Relaxed structures: P6/mmm ZrB2(10-11) on P-43m Cu3TaS4(110)

6 cells of ZrB2(10-11) on 2 of Cu3TaS4(110), with [11-2-3] along [1-11]; the film is strained by −0.6% and −0.8% in the plane and +0.2% along its normal. The learned potential PET-MAD placed the film on the substrate, for up to three pairs of terminations. DFT then relaxed up to 6 Å on each side of the interface, with the rest of the substrate held and the rest of the film rigid, and the same atoms of each slab alone.

The interface (72 B, 30 Cu, 40 S, 10 Ta and 36 Zr atoms), relaxed in r2SCAN+rVV10:
188
Lattice="5.4481 7.7047 0 -5.4481 7.7047 0 0 0 44.8" pbc="T T F"
S -1.277 4.212 6.829
S -1.277 11.917 6.829
Cu -2.478 6 7.279
Cu 2.97 6 7.279
Ta -2.707 3.852 8.644
Ta -2.707 11.557 8.644
S 1.366 2.035 8.688
Cu 0.016 3.923 8.742
S 1.366 9.74 8.688
Cu 0.016 11.628 8.742
S -4.046 5.798 8.829
S 1.402 5.798 8.829
S -1.412 3.804 10.56
Cu -2.795 9.622 10.604
Cu 2.653 9.622 10.604
S -1.412 11.508 10.56
Cu -2.67 5.724 10.681
Cu 2.778 5.724 10.681
S -1.395 7.703 10.679
S 4.054 7.703 10.679
Cu 0 0 12.558
S -4.057 5.819 12.558
S 1.391 5.819 12.558
Ta -2.724 7.705 12.558
Cu 0 7.705 12.558
Ta 2.724 7.705 12.558
S -4.057 9.59 12.558
S 1.391 9.59 12.558
S -1.391 7.705 14.444
S 4.057 7.705 14.444
S -1.391 3.852 14.525
Cu -2.724 5.779 14.485
Cu 2.724 5.779 14.485
Cu -2.724 9.631 14.485
Cu 2.724 9.631 14.485
S -1.391 11.557 14.525
S 1.391 1.967 16.411
Ta -2.724 3.852 16.411
Cu 0 3.852 16.411
Ta 2.724 3.852 16.411
S -4.057 5.738 16.411
S 1.391 5.738 16.411
S 1.391 9.672 16.411
Cu 0 11.557 16.411
S -1.391 3.852 18.296
Cu -2.724 5.779 18.337
Cu 2.724 5.779 18.337
Cu -2.724 9.631 18.337
Cu 2.724 9.631 18.337
S -1.391 11.557 18.296
S -1.391 7.705 18.378
S 4.057 7.705 18.378
Cu 0 0 20.263
S -4.057 5.819 20.263
S 1.391 5.819 20.263
Ta -2.724 7.705 20.263
Cu 0 7.705 20.263
Ta 2.724 7.705 20.263
S -4.057 9.59 20.263
S 1.391 9.59 20.263
Cu -2.582 5.657 22.102
Cu 2.764 5.694 22.082
S -1.401 7.707 22.149
S 4.068 7.675 22.138
Cu 2.821 9.666 22.183
Cu -2.867 9.57 22.318
S -1.568 11.405 22.269
S -1.436 3.817 22.727
S 1.045 13.325 23.45
S 1.094 5.712 23.707
Cu 0.151 11.292 23.725
Ta 2.499 3.994 24.178
S 1.611 9.668 24.167
S 1.348 1.974 24.339
Cu -0.313 3.543 24.679
Ta -2.864 4.224 24.78
Cu 1.681 7.534 24.874
S -1.959 6.567 25.137
S -1.257 12.961 25.23
Cu -4.561 6.798 25.369
B -1.265 3.245 26.587
B 3.139 4.461 26.62
B -3.072 5.785 26.664
B 1.488 7.096 26.815
B -4.932 8.346 26.785
B -0.37 9.675 26.841
Zr 2.113 9.512 26.859
Zr 1.247 3.043 26.969
Zr -0.506 5.648 26.982
Zr 3.952 6.982 27.045
Zr -2.364 8.254 27.013
Zr 0.336 12.032 27.025
B -0.828 1.629 27.273
B -2.611 4.184 27.266
B -1.712 10.599 27.347
B 1.898 5.5 27.394
B -4.42 6.79 27.418
B 0.122 8.088 27.376
B 1.014 4.826 28.813
B -0.816 7.407 28.799
B 3.706 8.713 28.794
B -2.637 9.981 28.82
B 1.915 11.249 28.783
B 0.089 13.813 28.8
Zr -1.04 3.392 29.136
Zr -2.848 5.954 29.146
Zr -1.953 12.376 29.15
Zr 1.682 7.264 29.198
Zr -4.681 8.527 29.179
Zr -0.13 9.82 29.222
B 1.45 3.227 29.516
B -0.361 5.795 29.51
B 4.175 7.093 29.52
B -2.177 8.369 29.52
B 2.36 9.655 29.505
B 0.547 12.214 29.518
B 0.543 2.595 30.982
B -1.27 5.155 30.976
B 3.271 6.44 30.979
B -3.085 7.721 30.98
B 1.461 9.016 30.994
B -0.362 11.581 30.986
Zr 1.225 4.991 31.344
Zr -0.594 7.56 31.349
Zr 3.944 8.855 31.339
Zr -2.415 10.137 31.349
Zr 2.137 11.418 31.324
Zr 0.317 13.983 31.341
B -0.818 3.551 31.703
B -2.634 6.12 31.703
B 1.906 7.404 31.703
B -4.45 8.688 31.703
B 0.09 9.972 31.703
B -1.726 12.54 31.703
B 0.093 0.343 33.152
B -1.723 2.911 33.152
B 2.817 4.196 33.152
B -3.539 5.48 33.152
B 1.001 6.764 33.152
B -0.815 9.332 33.152
Zr 0.782 2.757 33.507
Zr -1.034 5.325 33.507
Zr 3.506 6.609 33.507
Zr -2.85 7.893 33.507
Zr 1.69 9.177 33.507
Zr -0.126 11.746 33.507
B 1.459 5.162 33.864
B -0.357 7.73 33.864
B 4.183 9.014 33.864
B -2.173 10.298 33.864
B 2.367 11.582 33.864
B 0.551 14.15 33.864
B 0.555 4.522 35.335
B -1.261 7.09 35.335
B 3.279 8.375 35.335
B -3.078 9.659 35.335
B 1.463 10.943 35.335
B -0.353 13.511 35.335
Zr 0.325 0.506 35.644
Zr -1.491 3.075 35.644
Zr 3.049 4.359 35.644
Zr -3.307 5.643 35.644
Zr 1.233 6.927 35.644
Zr -0.583 9.495 35.644
B 1.007 2.915 36.039
B -0.81 5.484 36.039
B 3.731 6.768 36.039
B -2.626 8.052 36.039
B 1.915 9.336 36.039
B 0.099 11.904 36.039
B 0.077 2.259 37.586
B -1.739 4.827 37.586
B 2.801 6.111 37.586
B -3.555 7.395 37.586
B 0.985 8.68 37.586
B -0.831 11.248 37.586
Zr 0.766 4.672 37.824
Zr -1.05 7.24 37.824
Zr 3.49 8.524 37.824
Zr -2.866 9.809 37.824
Zr 1.674 11.093 37.824
Zr -0.142 13.661 37.824
B -1.325 3.192 38.07
B -3.142 5.76 38.07
B 1.399 7.044 38.07
B -4.957 8.329 38.07
B -0.417 9.613 38.07
B -2.233 12.181 38.07

The strained slab of P6/mmm ZrB2(10-11) alone (72 B and 36 Zr atoms), relaxed in r2SCAN+rVV10:
108
Lattice="5.4481 7.7047 0 -5.4481 7.7047 0 0 0 25.6" pbc="T T F"
B -1.145 3.313 7.152
B -2.961 5.881 7.151
B 1.579 7.165 7.151
B -4.777 8.45 7.151
B -0.237 9.734 7.151
B -2.053 12.302 7.151
Zr 1.276 3.1 7.356
Zr -0.54 5.669 7.356
Zr 4 6.953 7.356
Zr -2.356 8.237 7.356
Zr 2.184 9.521 7.356
Zr 0.368 12.089 7.356
B -0.746 1.675 7.663
B -2.562 4.243 7.663
B 1.978 5.527 7.663
B -4.378 6.812 7.663
B 0.162 8.096 7.663
B -1.654 10.664 7.663
B 1.029 4.853 9.156
B -0.787 7.421 9.156
B 3.753 8.705 9.156
B -2.603 9.989 9.156
B 1.937 11.273 9.156
B 0.121 13.842 9.156
Zr -1.015 3.407 9.57
Zr -2.831 5.976 9.57
Zr 1.709 7.26 9.57
Zr -4.647 8.544 9.571
Zr -0.107 9.828 9.57
Zr -1.923 12.396 9.57
B 1.475 3.244 9.873
B -0.341 5.812 9.873
B 4.2 7.096 9.873
B -2.156 8.38 9.873
B 2.383 9.664 9.873
B 0.568 12.232 9.873
B 0.57 2.603 11.361
B -1.246 5.171 11.361
B 3.294 6.455 11.361
B -3.062 7.739 11.361
B 1.478 9.023 11.361
B -0.338 11.591 11.361
Zr 1.242 5.004 11.711
Zr -0.574 7.573 11.711
Zr 3.966 8.857 11.711
Zr -2.39 10.141 11.711
Zr 2.15 11.425 11.711
Zr 0.334 13.993 11.711
B -0.797 3.563 12.078
B -2.613 6.131 12.078
B 1.927 7.415 12.078
B -4.429 8.699 12.078
B 0.111 9.983 12.078
B -1.705 12.552 12.078
B 0.114 0.354 13.527
B -1.702 2.923 13.527
B 2.838 4.207 13.527
B -3.518 5.491 13.527
B 1.022 6.775 13.527
B -0.794 9.343 13.527
Zr 0.804 2.768 13.882
Zr -1.012 5.336 13.882
Zr 3.528 6.62 13.882
Zr -2.828 7.905 13.882
Zr 1.712 9.189 13.882
Zr -0.104 11.757 13.882
B 1.48 5.173 14.239
B -0.336 7.741 14.239
B 4.204 9.025 14.239
B -2.152 10.309 14.239
B 2.388 11.594 14.239
B 0.572 14.162 14.239
B 0.576 4.534 15.71
B -1.24 7.102 15.71
B 3.3 8.386 15.71
B -3.056 9.67 15.71
B 1.484 10.954 15.71
B -0.332 13.522 15.71
Zr 0.346 0.518 16.02
Zr -1.47 3.086 16.02
Zr 3.07 4.37 16.02
Zr -3.286 5.654 16.02
Zr 1.254 6.938 16.02
Zr -0.562 9.507 16.02
B 1.028 2.927 16.415
B -0.788 5.495 16.415
B 3.752 6.779 16.415
B -2.604 8.063 16.415
B 1.936 9.347 16.415
B 0.12 11.915 16.415
B 0.098 2.27 17.962
B -1.718 4.839 17.962
B 2.822 6.123 17.962
B -3.534 7.407 17.962
B 1.006 8.691 17.962
B -0.81 11.259 17.962
Zr 0.787 4.683 18.199
Zr -1.029 7.252 18.199
Zr 3.511 8.536 18.199
Zr -2.845 9.82 18.199
Zr 1.695 11.104 18.199
Zr -0.121 13.672 18.199
B -1.304 3.203 18.446
B -3.12 5.772 18.446
B 1.42 7.056 18.446
B -4.936 8.34 18.446
B -0.396 9.624 18.446
B -2.212 12.192 18.446
